Relaxed point defects in CsIO3 (R3m)

Each is one defect in a periodic cell, named by the atoms that it adds and removes. Nearby atoms may have rearranged, and its site needn't be the most stable one. Unless it was free, the lattice is the bulk crystal's, which may come from another functional.

One interstitial H atom (Cs10HI10O30, charge +1), loosely relaxed in r2SCAN:
51
Lattice="-3.3161 5.7436 8.1219 -9.9482 -1.9145 -2.7073 -3.3161 -9.5726 2.7073" pbc="T T T"
Cs -9.942 -1.941 -2.689
Cs -9.947 -5.777 -0.09
O -11.889 -8.504 0.226
O -6.598 -6.115 0.283
O -11.291 -2.693 0.274
O -8.514 -2.743 0.312
O -4.706 -2.711 0.313
O -9.869 -0.311 0.304
O -3.324 -0.297 0.306
I -6.648 -7.706 1.132
I -9.899 -1.919 1.138
I -3.316 -1.902 1.147
Cs -9.933 -9.596 2.635
Cs -13.142 -3.696 2.553
Cs -6.623 -3.848 2.668
Cs -9.824 1.726 2.757
O -11.358 -6.564 3.003
O -8.563 -6.575 2.975
O -9.947 -4.164 3.004
O -3.303 -4.157 3.021
O -7.982 -0.856 3.048
O -11.889 -0.733 2.99
O -6.609 1.559 3
O -4.725 -6.547 3.051
O -5.205 -0.842 3.07
I -9.95 -5.778 3.828
I -3.284 -5.775 3.834
I -6.603 -0.023 3.88
Cs -10.016 -1.893 5.314
Cs -6.627 -7.659 5.364
Cs -6.69 3.753 5.384
O -14.512 -4.82 5.507
O -13.285 -2.325 5.643
O -11.776 -4.656 5.747
O -11.345 1.085 5.731
O -8.566 1.107 5.725
O -4.714 1.169 5.701
O -9.974 3.499 5.706
O -3.331 3.588 5.739
O -7.93 -4.689 5.809
O -6.86 -2.164 5.948
O -5.185 -4.359 6.097
I -13.25 -3.921 6.483
I -9.96 1.904 6.566
I -3.33 1.967 6.554
H -4.568 -3.904 6.758
I -6.867 -3.706 6.854
Cs -6.631 0.105 8.086
O -8.568 -2.817 8.418
O -11.348 -2.749 8.403
O -5.242 3.04 8.425

One interstitial H atom (Cs10HI10O30, charge -1), loosely relaxed in r2SCAN:
51
Lattice="-3.3161 5.7436 8.1219 -9.9482 -1.9145 -2.7073 -3.3161 -9.5726 2.7073" pbc="T T T"
Cs -9.935 -5.751 0.002
O -11.777 -8.489 0.062
O -4.663 -2.7 0.338
O -6.67 -6 0.403
O -11.287 -2.77 0.379
O -8.509 -2.775 0.405
O -9.888 -0.374 0.387
O -3.305 -0.293 0.427
I -13.112 -7.66 1.097
I -9.902 -1.969 1.238
I -3.282 -1.922 1.218
I -6.673 -7.557 1.339
Cs -9.975 -9.524 2.721
Cs -6.484 -3.83 2.702
Cs -9.963 1.898 2.749
O -3.129 -4.148 2.919
O -8.726 -6.584 2.97
O -4.567 -6.554 2.981
O -8.068 -0.752 3.029
O -9.98 -4.088 3.09
O -11.924 -0.768 3.067
O -5.284 -0.81 3.075
O -11.457 -6.423 3.17
O -6.657 1.609 3.156
I -9.972 -5.694 3.942
I -6.674 -0.026 3.936
O -7.781 -5 5.104
O -4.762 -4.928 5.104
Cs -6.473 -7.625 5.385
Cs -3.322 -1.851 5.375
Cs -10.057 -1.809 5.414
Cs -6.725 3.843 5.486
O -6.951 -2.219 5.606
O -14.538 -4.644 5.675
O -13.231 -2.188 5.729
O -3.437 3.501 5.745
H -4.399 -4.417 5.848
O -11.354 1.134 5.81
O -8.588 1.135 5.805
O -4.753 1.057 5.806
O -9.97 3.535 5.847
O -11.783 -4.542 5.865
I -7.237 -3.854 6.485
I -13.258 -3.776 6.616
I -3.384 1.919 6.62
I -9.97 1.924 6.675
Cs -16.538 -5.688 8.078
Cs -6.639 -0.086 8.113
O -5.208 3.069 8.455
O -11.317 -2.686 8.586
O -8.553 -2.612 8.73

One interstitial H atom (Cs10HI10O30, atomic moments summing to 0.8 μB), loosely relaxed in r2SCAN:
51
Lattice="-3.3161 5.7436 8.1219 -9.9482 -1.9145 -2.7073 -3.3161 -9.5726 2.7073" pbc="T T T"
Cs -13.266 -11.471 0.016
Cs -9.944 -5.705 0.063
O -11.879 -8.429 0.373
O -6.638 -6.022 0.392
O -11.341 -2.703 0.383
O -8.569 -2.696 0.372
O -4.673 -2.73 0.367
O -9.979 -0.295 0.353
O -3.287 -0.328 0.369
I -6.64 -7.626 1.231
I -9.95 -1.887 1.222
I -3.302 -1.923 1.231
Cs -9.962 -9.542 2.74
Cs -6.649 -3.827 2.71
Cs -9.948 1.926 2.742
O -8.125 -0.769 2.878
O -5.357 -0.899 2.992
O -11.358 -6.524 3.101
O -8.577 -6.549 3.107
O -4.708 -6.529 3.069
O -9.942 -4.133 3.129
O -3.336 -4.111 3.095
O -6.65 1.569 3.115
O -11.922 -0.832 3.156
I -3.326 -5.723 3.923
I -6.728 -0.088 3.868
I -9.962 -5.744 3.956
I -13.241 0.022 4.085
H -5.137 1.715 4.825
Cs -6.581 -7.692 5.357
Cs -9.944 -1.881 5.431
Cs -3.361 -1.867 5.405
O -5.091 0.901 5.364
O -8.058 -4.698 5.827
O -5.275 -4.692 5.82
O -14.678 -4.59 5.795
O -11.901 -4.581 5.811
O -6.677 -2.292 5.793
O -13.296 -2.177 5.779
O -8.58 1.169 5.805
O -3.536 3.42 5.751
O -9.942 3.593 5.82
O -11.347 1.201 5.86
I -13.297 -3.778 6.638
I -6.666 -3.883 6.654
I -9.936 1.991 6.677
Cs -6.65 0.012 8.067
Cs -10.068 -5.634 8.175
O -11.348 -2.679 8.508
O -8.572 -2.688 8.506
O -5.216 3.009 8.534

One interstitial Mg atom (Cs10I10MgO30, charge +2), loosely relaxed in r2SCAN:
51
Lattice="-3.3161 5.7436 8.1219 -9.9482 -1.9145 -2.7073 -3.3161 -9.5726 2.7073" pbc="T T T"
Cs -9.946 -5.805 -0.069
O -11.381 -2.81 0.234
O -8.601 -2.781 0.223
O -11.888 -8.49 0.316
O -6.602 -6.068 0.295
O -10.008 -0.381 0.298
O -4.61 -2.679 0.398
O -2.034 -2.669 0.391
O -3.33 -0.244 0.518
I -9.987 -2.001 1.09
I -6.705 -7.654 1.164
I -3.323 -1.799 1.397
Cs -9.992 -9.544 2.646
Cs -6.639 -3.865 2.641
Cs -13.244 -3.897 2.694
O -8.557 -6.561 2.923
O -9.953 -4.149 2.919
O -12.321 -0.951 2.921
O -11.342 -6.561 2.966
O -4.712 -6.547 3.041
O -3.305 -4.156 2.97
O -7.997 -0.815 3.014
O -5.196 -0.839 2.974
O -6.589 1.586 3.033
I -9.938 -5.75 3.766
I -6.589 -0.036 3.833
I -3.313 -5.736 3.863
Cs -13.245 -7.676 5.318
Cs -9.939 -1.937 5.285
Cs -6.614 -7.572 5.359
O -7.946 -4.6 5.601
O -11.871 -4.541 5.64
O -10.888 0.982 5.582
O -5.168 -4.649 5.704
O -13.397 -2.225 5.715
O -6.543 -2.213 5.714
O -14.626 -4.725 5.766
O -9.847 3.532 5.805
O -3.372 3.534 5.828
O -8.154 1.389 6.212
O -5.103 1.412 6.216
I -6.571 -3.842 6.505
I -13.263 -3.825 6.554
I -9.86 1.962 6.681
I -3.399 1.962 6.703
Mg -6.637 2.153 7.249
Cs -9.922 -5.413 7.658
O -11.388 -2.692 8.389
Cs -6.668 -0.578 8.361
O -8.632 -2.782 8.502
Cs -6.628 -3.823 10.812

One interstitial Mg atom (Cs10I10MgO30), loosely relaxed in r2SCAN:
51
Lattice="-3.3161 5.7436 8.1219 -9.9482 -1.9145 -2.7073 -3.3161 -9.5726 2.7073" pbc="T T T"
Cs -9.941 -5.757 -0.168
I -2.549 -1.359 -0.175
Cs -6.541 -0.074 0.039
Cs -12.817 -11.274 0.233
O -10.35 -0.463 0.321
O -9.069 -2.866 0.398
O -11.948 -8.236 0.507
O -3.961 -2.205 0.779
I -6.686 -7.634 1.104
I -10.416 -2.006 1.261
O -6.865 -9.147 2.633
Cs -6.924 -3.966 2.587
Mg -3.5 -2.015 2.649
O -12.007 -0.845 2.756
Cs -10.113 1.751 2.75
O -8.806 -6.516 2.914
O -6.47 1.174 2.923
O -4.747 -6.169 3.065
O -10.266 -4.17 3.082
O -11.582 -6.636 3.202
Cs -13.425 -3.824 3.206
O -7.943 -1.11 3.155
O -1.901 -0.936 3.157
O -3.265 -3.849 3.344
O -5.186 -1.249 3.308
I -10.137 -5.783 3.882
I -6.582 -0.278 3.99
I -3.388 -5.533 4.054
Cs -6.737 -7.57 5.28
Cs -10.037 -1.932 5.378
O -3.472 3.449 5.636
O -8.06 -4.584 5.666
O -8.439 0.986 5.718
O -4.795 0.97 5.665
O -11.221 1.079 5.744
O -11.878 -4.656 5.807
O -5.303 -4.593 5.889
O -13.283 -2.284 5.897
O -6.682 -2.195 5.938
O -9.766 3.407 5.925
O -14.619 -4.682 5.984
I -3.446 1.855 6.528
I -6.755 -3.845 6.685
I -9.806 1.729 6.658
I -13.199 -3.863 6.765
Cs -10.006 -6.112 7.517
O -4.823 2.592 7.974
O -9.884 -0.333 8.119
Cs -6.601 0.038 8.243
O -11.375 -2.661 8.296
O -8.583 -2.769 8.493

One interstitial Mg atom (Cs10I10MgO30, charge +1, atomic moments summing to 0.8 μB), loosely relaxed in r2SCAN:
51
Lattice="-3.3161 5.7436 8.1219 -9.9482 -1.9145 -2.7073 -3.3161 -9.5726 2.7073" pbc="T T T"
Cs -9.967 -1.971 -2.626
Cs -9.967 -5.697 -0.059
O -4.818 -2.87 -0.111
O -8.484 -2.66 0.321
O -11.875 -8.518 0.381
O -6.597 -6.081 0.381
O -11.25 -2.694 0.364
O -9.908 -0.264 0.389
O -3.439 -0.344 0.35
I -6.712 -7.678 1.218
I -9.867 -1.885 1.204
I -3.428 -1.912 1.277
Cs -13.205 -3.853 2.642
Cs -6.578 -3.835 2.615
Cs -9.931 -9.594 2.654
O -8.532 -6.556 2.969
O -11.313 -6.524 2.98
O -3.323 -4.209 3.036
O -9.897 -4.13 2.98
O -12.247 -0.89 2.981
O -7.994 -0.782 3.043
O -5.197 -0.779 3.023
O -4.691 -6.616 3.134
O -6.596 1.63 3.053
I -9.911 -5.738 3.809
I -3.299 -5.778 3.946
I -6.594 0.014 3.87
Cs -9.94 -1.854 5.331
Cs -6.587 -7.685 5.373
Cs -13.237 -7.637 5.388
O -7.931 -4.589 5.634
O -11.89 -4.514 5.648
O -10.992 1.051 5.554
O -5.154 -4.637 5.736
O -9.821 3.527 5.679
O -14.652 -4.687 5.79
O -13.407 -2.196 5.754
O -6.532 -2.197 5.764
O -3.416 3.552 5.841
O -8.226 1.222 5.917
O -5.059 1.338 6.07
I -6.557 -3.831 6.54
I -13.275 -3.806 6.578
I -9.81 1.975 6.608
I -3.429 1.972 6.706
Mg -6.713 2.002 6.995
Cs -9.94 -5.357 7.701
O -11.388 -2.678 8.399
O -5.525 2.838 8.357
Cs -6.689 -0.526 8.463
O -8.624 -2.782 8.552

One interstitial F atom (Cs10FI10O30, charge -1), relaxed in r2SCAN:
51
Lattice="-3.3161 5.7436 8.1219 -9.9482 -1.9145 -2.7073 -3.3161 -9.5726 2.7073" pbc="T T T"
Cs -9.988 -5.707 -0.047
Cs -6.664 0.016 0.038
O -11.842 -8.495 0.394
O -6.668 -6.009 0.397
O -11.331 -2.656 0.404
O -4.68 -2.715 0.398
O -3.399 -0.26 0.35
O -9.959 -0.246 0.378
O -8.564 -2.63 0.464
O -1.875 -2.555 0.583
I -6.699 -7.625 1.213
I -9.983 -1.826 1.272
I -3.362 -1.827 1.276
Cs -13.238 -4.049 2.7
Cs -6.671 -3.774 2.711
Cs -9.973 1.895 2.796
O -5.394 -0.916 2.892
O -4.662 -6.58 3.023
O -8.581 -6.485 3.035
O -6.513 1.639 3.041
O -11.341 -6.586 3.099
O -3.295 -4.182 3.087
O -10.03 -4.131 3.098
O -11.628 -0.613 3.139
O -8.071 -0.639 3.234
I -3.301 -5.788 3.919
I -9.97 -5.738 3.928
I -6.532 0.05 3.918
O -4.017 0.588 4.851
Cs -6.597 -7.557 5.171
Cs -9.999 -1.799 5.419
O -3.516 3.335 5.441
O -11.965 -4.663 5.74
O -5.279 -4.653 5.747
O -8.059 -4.562 5.667
O -13.392 -2.29 5.728
O -14.737 -4.722 5.826
O -6.601 -2.224 5.84
O -8.673 1.143 5.805
O -9.986 3.594 5.839
O -11.435 1.233 5.913
I -3.453 1.677 6.192
F -5.656 1.725 6.351
I -13.343 -3.865 6.609
I -6.67 -3.864 6.6
I -9.994 1.99 6.695
Cs -10.076 -5.572 8.081
Cs -3.375 5.635 8.107
Cs -6.735 -0.01 8.204
O -8.642 -2.7 8.484
O -11.42 -2.635 8.479

One interstitial F atom (Cs10FI10O30, charge +1), loosely relaxed in r2SCAN:
51
Lattice="-3.3161 5.7436 8.1219 -9.9482 -1.9145 -2.7073 -3.3161 -9.5726 2.7073" pbc="T T T"
Cs -9.956 -5.807 0.006
O -8.747 -2.764 0.206
O -12.001 -8.411 0.266
O -6.595 -6.047 0.252
O -11.537 -2.69 0.31
F -2.57 -2.426 0.262
O -10.089 -0.321 0.285
O -5.184 -2.466 0.646
O -3.783 -0.097 0.626
I -10.084 -1.941 1.097
I -6.645 -7.614 1.156
I -3.854 -1.646 1.504
Cs -10.174 -9.469 2.551
Cs -13.275 -3.9 2.744
Cs -6.863 -3.876 2.685
O -11.405 -6.526 3.013
O -8.634 -6.48 2.991
O -4.827 -6.46 2.987
O -10.066 -4.098 3.034
O -3.406 -4.067 2.971
O -6.578 1.561 3.001
O -5.199 -0.879 3.094
O -8.017 -0.798 3.051
O -11.801 -0.879 3.175
I -3.425 -5.671 3.817
I -10.027 -5.711 3.858
I -6.65 0.003 3.893
Cs -13.231 -7.662 5.28
Cs -6.683 -7.427 5.269
O -13.614 0.34 5.338
Cs -9.993 -1.923 5.437
O -10.982 1.099 5.462
O -3.235 3.51 5.528
O -13.291 -2.397 5.637
O -4.695 1.059 5.633
O -8.058 -4.504 5.723
O -5.288 -4.512 5.684
O -14.668 -4.801 5.781
O -11.879 -4.77 5.75
O -6.658 -2.09 5.765
O -8.237 1.26 5.792
O -9.8 3.58 5.76
I -3.32 1.934 6.359
I -9.78 1.926 6.502
I -13.275 -3.94 6.564
I -6.657 -3.717 6.564
Cs -9.944 -5.623 8.048
Cs -3.333 5.659 8.092
Cs -6.543 0.065 8.155
O -11.33 -2.691 8.418
O -8.553 -2.739 8.531

One interstitial F atom (Cs10FI10O30, atomic moments summing to 0.8 μB), loosely relaxed in r2SCAN:
51
Lattice="-3.3161 5.7436 8.1219 -9.9482 -1.9145 -2.7073 -3.3161 -9.5726 2.7073" pbc="T T T"
Cs -9.952 -5.763 -0.127
O -12.004 -8.374 0.227
O -8.749 -2.769 0.168
O -11.523 -2.708 0.188
F -2.769 -2.333 0.202
O -10.064 -0.331 0.18
O -6.605 -6.059 0.25
O -5.321 -2.396 0.74
O -3.923 -0.021 0.698
I -10.117 -1.93 1.039
I -6.652 -7.622 1.162
I -3.948 -1.589 1.545
Cs -10.238 -9.463 2.54
Cs -6.914 -3.871 2.729
O -11.684 -0.947 2.67
Cs -13.234 -3.858 2.753
O -11.419 -6.554 3.044
O -8.644 -6.501 2.982
O -4.841 -6.425 2.959
O -3.416 -4.039 2.987
O -10.075 -4.126 3.076
O -6.552 1.575 3.058
O -5.193 -0.888 3.188
O -7.987 -0.768 3.158
I -3.431 -5.662 3.797
I -10.027 -5.747 3.876
I -6.614 0.038 3.989
Cs -13.257 -7.715 5.305
Cs -6.64 -7.422 5.355
Cs -9.989 -1.916 5.366
O -4.585 1.053 5.548
O -3.137 3.434 5.504
O -11.034 1.063 5.575
O -8.03 -4.49 5.749
O -5.259 -4.491 5.697
O -13.195 -2.404 5.69
O -14.61 -4.788 5.792
O -11.824 -4.802 5.808
O -9.835 3.55 5.78
O -6.637 -2.088 5.851
O -8.276 1.247 5.861
I -3.164 1.838 6.378
I -13.218 -3.957 6.607
I -6.626 -3.735 6.613
I -9.812 1.922 6.576
O -3.998 2.402 7.918
Cs -3.336 5.519 8.043
Cs -9.822 -5.707 8.073
Cs -6.409 0.15 8.122
O -11.335 -2.704 8.424
O -8.564 -2.758 8.547

One interstitial Al atom (AlCs10I10O30, charge +3), loosely relaxed in r2SCAN:
51
Lattice="-3.3161 5.7436 8.1219 -9.9482 -1.9145 -2.7073 -3.3161 -9.5726 2.7073" pbc="T T T"
Cs -9.933 -5.849 -0.063
O -11.399 -2.882 0.193
O -8.612 -2.841 0.162
O -11.88 -8.468 0.295
O -6.567 -6.059 0.254
O -10.021 -0.441 0.269
O -4.557 -2.681 0.425
O -2.105 -2.687 0.396
O -3.318 -0.236 0.622
I -9.989 -2.063 1.044
I -6.697 -7.643 1.129
I -3.321 -1.751 1.54
Cs -9.996 -9.495 2.623
Cs -6.649 -3.915 2.644
Cs -13.235 -3.969 2.73
O -8.552 -6.55 2.892
O -9.956 -4.145 2.878
O -3.303 -4.135 2.929
O -12.656 -0.997 2.855
O -5.143 -0.951 2.905
O -11.336 -6.565 2.954
O -4.704 -6.533 3.013
O -7.95 -0.868 2.976
O -6.511 1.509 3
I -9.93 -5.74 3.738
I -3.31 -5.715 3.831
I -6.529 -0.112 3.784
Cs -13.227 -7.673 5.284
Cs -6.602 -7.508 5.336
Cs -9.93 -1.971 5.27
O -7.952 -4.59 5.573
O -11.873 -4.516 5.616
O -10.64 0.969 5.565
O -5.176 -4.66 5.701
O -13.42 -2.208 5.678
O -6.535 -2.212 5.67
O -14.616 -4.731 5.758
O -3.475 3.539 5.903
O -9.798 3.562 5.883
O -5.335 1.539 6.42
O -7.973 1.552 6.417
I -13.263 -3.804 6.532
I -6.58 -3.832 6.481
I -9.807 2.003 6.759
I -3.51 1.965 6.755
Al -6.66 2.264 7.435
Cs -9.933 -5.41 7.602
Cs -6.666 -0.626 8.344
O -11.388 -2.668 8.357
O -8.635 -2.797 8.48
Cs -6.625 -3.777 10.786

One interstitial Al atom (AlCs10I10O30, charge +1), loosely relaxed in r2SCAN:
51
Lattice="-3.3161 5.7436 8.1219 -9.9482 -1.9145 -2.7073 -3.3161 -9.5726 2.7073" pbc="T T T"
Cs -9.836 -1.909 -2.626
Cs -9.81 -5.816 -0.079
Cs -6.693 -0.248 -0.138
O -6.618 -6.285 0.263
O -11.901 -8.493 0.365
O -11.511 -2.801 0.364
O -8.723 -2.741 0.374
O -4.438 -2.678 0.425
O -10.143 -0.372 0.362
O -2.011 -2.585 0.514
O -3.338 -0.192 0.731
I -6.669 -7.819 1.212
I -10.107 -1.965 1.209
I -3.304 -1.748 1.597
Cs -6.671 -3.922 2.439
Cs -13.305 -3.792 2.803
O -11.354 -6.625 2.924
O -8.568 -6.593 2.892
O -10 -4.193 2.928
O -3.304 -4.149 2.959
O -5.269 -0.911 3.028
O -6.615 1.517 2.972
O -4.73 -6.532 3.061
O -12.262 -0.814 3.08
O -8.06 -0.849 3.079
I -9.962 -5.813 3.739
I -3.329 -5.719 3.878
I -6.648 -0.049 3.871
I -13.165 0.274 4.217
Cs -13.32 -7.673 5.184
Cs -10.075 -2.038 5.296
O -11.657 1.092 5.356
O -9.779 3.369 5.392
Cs -6.672 -7.52 5.49
O -7.956 -4.557 5.516
O -11.903 -4.675 5.563
O -5.2 -4.583 5.648
O -14.665 -4.774 5.711
O -6.596 -2.164 5.738
O -13.332 -2.35 5.858
O -3.333 3.643 5.854
I -9.708 1.599 6.019
O -7.66 1.649 6.344
O -5.119 1.678 6.445
I -6.61 -3.817 6.478
I -13.26 -4.011 6.571
Al -6.468 2.324 7.402
Cs -9.885 -5.523 7.528
Cs -6.671 -0.583 8.363
O -11.344 -2.93 8.489
O -8.569 -2.934 8.58

One interstitial Al atom (AlCs10I10O30, charge -1), loosely relaxed in r2SCAN:
51
Lattice="-3.3161 5.7436 8.1219 -9.9482 -1.9145 -2.7073 -3.3161 -9.5726 2.7073" pbc="T T T"
Al -3.576 -1.92 -0.326
Cs -9.962 -5.656 -0.076
Cs -0.125 -0.079 0.037
O -6.612 -6.147 0.285
O -11.813 -8.796 0.51
O -10.999 -2.645 0.459
O -8.237 -2.616 0.504
O -9.683 -0.23 0.592
O -2.438 -2.608 0.806
I -6.635 -7.86 0.984
I -13.17 -7.901 1.324
I -9.65 -1.878 1.36
O -6.599 -9.926 1.847
I -3.7 -1.696 2.213
Cs -9.825 -9.605 2.647
Cs -6.512 -4.136 2.644
Cs -3.206 1.942 2.839
O -11.259 -6.604 2.99
O -9.829 -4.222 2.965
Cs -13.158 -3.806 2.968
O -6.668 1.524 3.003
O -8.477 -6.665 3.089
O -3.21 -4.483 3.059
O -7.696 -1.009 3.109
O -12.066 -0.795 3.111
O -4.645 -6.827 3.286
O -4.982 -0.503 3.682
I -9.876 -5.806 3.834
I -6.665 0.086 4.101
Cs -13.345 -7.55 5.35
Cs -10.032 -1.847 5.344
O -8.765 0.996 5.292
O -10.092 3.491 5.452
O -7.895 -4.523 5.555
O -11.447 1.142 5.634
O -12.039 -4.531 5.651
O -14.791 -4.569 5.784
O -5.164 -4.507 5.783
O -13.452 -2.159 5.829
O -6.543 -2.098 5.775
O -3.284 3.628 5.771
O -4.908 1.435 5.996
I -9.91 1.934 6.376
I -13.385 -3.788 6.628
I -6.606 -3.725 6.561
I -3.366 2.08 6.713
O -8.111 2.8 7.246
Cs -9.974 -5.61 7.412
O -11.407 -2.666 8.15
O -8.576 -2.723 8.065
Cs -6.756 0.073 8.203

One interstitial Al atom (AlCs10I10O30, charge -3), loosely relaxed in r2SCAN:
51
Lattice="-3.3161 5.7436 8.1219 -9.9482 -1.9145 -2.7073 -3.3161 -9.5726 2.7073" pbc="T T T"
Al -3.308 -1.926 -0.248
Cs -9.729 -5.599 -0.021
Cs -6.341 -0.005 0.087
O -10.689 -2.473 0.219
O -6.531 -6.14 0.418
O -11.763 -9.061 0.664
O -9.533 -0.048 0.726
O -8.044 -2.413 0.825
I -6.582 -7.857 1.151
I -13.177 -8.154 1.362
I -9.609 -1.726 1.433
O -6.627 -9.803 2.123
I -3.097 -2.139 2.263
Cs -6.346 -3.962 2.699
Cs -3.378 1.591 2.701
O -3.353 -4.963 2.826
O -11.378 -6.452 2.987
O -9.936 -4.092 3.016
Cs -13.358 -3.678 2.99
O -12.024 -0.776 2.978
O -6.928 1.676 3.033
O -8.599 -6.538 3.096
O -5.618 -0.718 3.088
O -8.35 -0.686 3.367
O -4.615 -7.258 3.505
I -9.996 -5.688 3.863
I -6.875 0.147 4.028
O -3.371 3.494 5.356
Cs -13.466 -7.569 5.509
O -7.991 -4.496 5.542
Cs -10.214 -1.678 5.477
O -4.762 1.036 5.505
O -8.635 1.104 5.639
O -9.915 3.608 5.555
O -12.06 -4.45 5.67
O -5.228 -4.513 5.737
O -6.602 -2.123 5.807
O -11.319 1.31 5.835
O -14.791 -4.589 5.862
O -13.534 -2.141 5.978
I -3.545 2.031 6.445
I -6.668 -3.773 6.553
I -9.812 2.114 6.608
I -13.401 -3.792 6.718
O -5.208 2.988 7.341
Cs -10.006 -5.569 7.534
O -8.112 3.012 7.544
Cs -6.729 0.12 8.024
Cs -3.384 5.477 8.021
O -8.543 -2.752 8.215
O -11.359 -2.639 8.299

One interstitial Al atom (AlCs10I10O30, charge -2, atomic moments summing to 0.8 μB), loosely relaxed in r2SCAN:
51
Lattice="-3.3161 5.7436 8.1219 -9.9482 -1.9145 -2.7073 -3.3161 -9.5726 2.7073" pbc="T T T"
O -3.252 -0.252 -0.291
Cs -9.813 -5.523 -0.168
Al -3.255 -1.966 -0.12
Cs -6.399 -0.129 0.056
O -6.602 -6.235 0.378
O -11.215 -2.531 0.396
O -8.473 -2.504 0.541
O -9.899 -0.102 0.529
O -11.746 -9.053 0.689
I -6.582 -7.903 1.192
I -13.05 -7.943 1.259
I -9.908 -1.735 1.339
I -3.768 -2.439 2.472
Cs -6.898 -4.141 2.601
Cs -3.25 1.792 2.638
O -2.679 -4.737 2.748
O -5.367 -0.375 2.944
O -11.495 -6.521 3.049
O -10.028 -4.174 3.029
O -12 -0.684 2.97
O -7.017 1.738 3.047
O -8.719 -6.628 3.103
Cs -13.231 -3.524 3.09
O -4.549 -6.742 3.155
O -8.102 -0.805 3.165
I -10.093 -5.764 3.899
I -6.786 0.174 3.937
Cs -13.291 3.67 5.416
Cs -13.461 -7.581 5.471
Cs -10.092 -1.727 5.468
O -9.827 3.565 5.532
O -7.952 -4.504 5.554
O -8.553 1.02 5.583
O -4.778 1.19 5.623
O -3.392 3.615 5.566
O -11.952 -4.519 5.707
O -5.188 -4.536 5.666
O -6.544 -2.121 5.739
O -11.235 1.276 5.769
O -14.701 -4.59 5.853
O -13.379 -2.174 5.968
I -6.596 -3.763 6.505
I -9.728 2.051 6.547
I -3.48 2.08 6.552
I -13.3 -3.823 6.72
O -7.99 2.946 7.485
Cs -9.885 -5.6 7.63
O -5.062 2.972 7.804
Cs -6.695 0.033 8.042
O -8.504 -2.814 8.329
O -11.308 -2.829 8.365

One interstitial Al atom (AlCs10I10O30, atomic moments summing to 0.8 μB), loosely relaxed in r2SCAN:
51
Lattice="-3.3161 5.7436 8.1219 -9.9482 -1.9145 -2.7073 -3.3161 -9.5726 2.7073" pbc="T T T"
Cs -9.95 -5.712 -0.167
Cs -0.119 -0.195 0.061
O -11.819 -8.532 0.394
O -8.467 -2.657 0.384
O -9.822 -0.244 0.425
O -11.221 -2.627 0.473
O -3.326 -0.388 0.514
O -6.569 -6.041 0.597
I -13.198 -7.754 1.285
I -6.695 -7.689 1.309
I -9.817 -1.843 1.283
I -3.609 -1.94 1.483
Cs -9.86 -9.585 2.661
Cs -13.068 -3.89 2.667
Cs -6.621 -3.865 2.705
Cs -9.953 1.847 2.725
O -11.275 -6.567 2.971
O -8.499 -6.62 3.042
O -9.851 -4.182 3.01
O -7.763 -0.896 3
O -6.691 1.642 3.036
O -3.339 -4.257 3.116
O -11.769 -0.723 3.127
O -4.634 -6.7 3.189
O -4.981 -0.526 3.331
I -9.896 -5.788 3.836
I -6.574 0.089 3.963
O -10.289 3.376 5.335
Cs -6.497 -7.668 5.365
Cs -9.913 -1.785 5.423
O -7.728 -4.543 5.494
O -11.948 -4.648 5.605
O -3.425 3.438 5.563
O -13.395 -2.308 5.736
O -14.705 -4.751 5.775
O -4.987 -4.612 5.79
O -6.359 -2.173 5.79
O -10.986 0.904 5.82
O -5.624 1.711 5.907
O -8.304 1.031 6.272
I -3.505 1.8 6.385
I -6.43 -3.819 6.532
I -13.299 -3.916 6.567
I -9.886 2.14 6.614
Al -7.002 2.188 6.888
O -8.231 3.421 6.931
Cs -9.778 -5.163 7.475
O -11.367 -2.607 8.425
O -6.129 2.495 8.424
Cs -6.647 -0.524 8.472
O -8.597 -2.743 8.61

One interstitial Al atom (AlCs10I10O30, charge +2, atomic moments summing to 0.8 μB), loosely relaxed in r2SCAN:
51
Lattice="-3.3161 5.7436 8.1219 -9.9482 -1.9145 -2.7073 -3.3161 -9.5726 2.7073" pbc="T T T"
Cs -9.883 -1.885 -2.664
Cs -6.694 -0.143 -0.109
Cs -9.888 -5.829 -0.05
O -6.632 -6.224 0.217
O -11.489 -2.814 0.309
O -8.697 -2.759 0.306
O -11.896 -8.517 0.355
O -4.486 -2.669 0.429
O -10.109 -0.377 0.356
O -2.035 -2.602 0.475
O -3.34 -0.191 0.692
I -6.695 -7.766 1.159
I -10.076 -1.99 1.159
I -3.315 -1.734 1.573
Cs -6.67 -3.923 2.512
Cs -13.268 -3.88 2.776
O -11.346 -6.624 2.943
O -8.562 -6.594 2.889
O -9.988 -4.193 2.912
O -3.259 -4.15 2.939
O -4.721 -6.511 3.042
O -5.233 -0.957 2.957
O -12.406 -0.9 3.041
O -6.537 1.517 2.997
O -8.035 -0.812 3.103
I -9.947 -5.804 3.742
I -3.313 -5.717 3.862
I -6.571 -0.07 3.853
I -13.274 0.191 4.168
Cs -13.291 -7.661 5.232
Cs -10.033 -2.038 5.266
Cs -6.624 -7.494 5.42
O -11.397 0.978 5.438
O -7.949 -4.573 5.536
O -9.794 3.28 5.49
O -11.905 -4.606 5.605
O -14.656 -4.738 5.739
O -5.18 -4.598 5.674
O -6.576 -2.174 5.706
O -13.367 -2.273 5.803
O -3.338 3.611 5.893
I -9.796 1.65 6.312
O -7.734 1.594 6.374
I -6.598 -3.814 6.474
O -5.155 1.634 6.47
I -13.273 -3.908 6.57
Al -6.532 2.311 7.435
Cs -9.903 -5.494 7.551
O -11.378 -2.866 8.439
Cs -6.683 -0.602 8.367
O -8.605 -2.893 8.529
